Relaxed structures: F-43m GaN(110) on F-43m ZnTe(110)

2 cells of GaN(110) on 1 of ZnTe(110), with [001] along [1-10]; the film is strained by −4.3% and −4.3% in the plane and +2.8% along its normal. The learned potential PET-MAD placed the film on the substrate, for up to three pairs of terminations. DFT then relaxed up to 6 Å on each side of the interface, with the rest of the substrate held and the rest of the film rigid, and the same atoms of each slab alone.

The interface (24 Ga, 24 N, 9 Te and 9 Zn atoms), relaxed in r2SCAN+rVV10:
66
Lattice="4.303 0 0 0 6.0853 0 0 0 51.2" pbc="T T F"
Te 2.148 4.4 6.83
Zn 4.298 5.62 7.559
Zn 2.15 3.059 9.091
Te 4.3 1.528 9.196
Te 2.152 4.547 11.299
Zn 0.001 6.075 11.343
Te 0 1.521 13.466
Zn 2.151 3.043 13.466
Zn 0 0 15.617
Te 2.151 4.564 15.617
Te 0 1.521 17.768
Zn 2.151 3.043 17.768
Te 2.155 4.597 19.869
Zn 0.003 0.024 19.952
Zn 2.163 2.978 21.91
Te 0.012 1.545 22.117
Te 2.145 4.66 23.908
Zn 0.068 0.014 24.294
N 4.04 0.015 26.29
N 4.137 3.034 26.364
Ga 2.999 4.496 26.361
Ga 3.106 1.569 26.613
Ga 0.792 6.069 27.942
N 1.894 1.516 28.046
Ga 0.786 3.059 27.998
N 1.928 4.568 27.978
N 4.07 3.046 29.65
Ga 2.939 4.567 29.623
N 4.08 6.083 29.607
Ga 2.947 1.518 29.666
N 1.914 1.518 31.276
Ga 0.789 3.047 31.269
N 1.923 4.567 31.262
Ga 0.783 6.081 31.254
N 4.071 0 32.896
Ga 2.941 1.521 32.897
N 4.071 3.043 32.896
Ga 2.941 4.564 32.897
Ga 0.789 0 34.53
N 1.92 1.521 34.53
Ga 0.789 3.042 34.53
N 1.92 4.564 34.53
N 4.071 0 36.164
Ga 2.941 1.521 36.164
N 4.071 3.043 36.164
Ga 2.941 4.564 36.164
Ga 0.789 0 37.798
N 1.92 1.521 37.797
Ga 0.789 3.042 37.798
N 1.92 4.564 37.797
N 4.071 0 39.431
Ga 2.941 1.521 39.431
N 4.071 3.043 39.431
Ga 2.941 4.564 39.431
Ga 0.798 0 41.044
Ga 0.798 3.042 41.044
N 1.929 1.521 41.066
N 1.929 4.563 41.066
Ga 2.948 1.52 42.729
N 4.067 3.041 42.684
Ga 2.948 4.562 42.729
N 4.067 6.084 42.684
Ga 0.99 3.04 44.141
Ga 0.99 6.083 44.141
N 1.954 1.519 44.39
N 1.954 4.561 44.39

The strained slab of F-43m GaN(110) alone (24 Ga and 24 N atoms), relaxed in r2SCAN+rVV10:
48
Lattice="4.303 0 0 0 6.0853 0 0 0 32" pbc="T T F"
N 4.104 3.042 6.948
N 4.104 6.085 6.948
Ga 3.134 1.521 7.189
Ga 3.134 4.563 7.189
Ga 0.787 -0.001 8.613
Ga 0.787 3.042 8.613
N 1.909 1.521 8.654
N 1.909 4.564 8.654
N 4.073 0 10.278
Ga 2.94 1.521 10.297
N 4.073 3.042 10.278
Ga 2.94 4.564 10.297
Ga 0.782 0 11.912
N 1.915 1.521 11.918
Ga 0.782 3.043 11.912
N 1.915 4.564 11.918
N 4.067 0 13.546
Ga 2.937 1.521 13.546
N 4.067 3.043 13.546
Ga 2.937 4.564 13.546
Ga 0.785 0 15.18
N 1.916 1.522 15.18
Ga 0.785 3.043 15.18
N 1.916 4.564 15.18
N 4.067 0 16.813
Ga 2.937 1.521 16.814
N 4.067 3.043 16.813
Ga 2.937 4.564 16.814
Ga 0.785 0 18.447
N 1.916 1.522 18.447
Ga 0.785 3.043 18.447
N 1.916 4.564 18.447
N 4.067 0 20.081
Ga 2.937 1.521 20.081
N 4.067 3.043 20.081
Ga 2.937 4.564 20.081
Ga 0.794 0 21.693
N 1.925 1.521 21.716
Ga 0.794 3.042 21.693
N 1.925 4.564 21.716
N 4.063 3.041 23.334
N 4.063 6.084 23.334
Ga 2.944 1.52 23.379
Ga 2.944 4.563 23.379
Ga 0.986 3.04 24.79
Ga 0.986 6.083 24.79
N 1.95 1.519 25.04
N 1.95 4.562 25.04
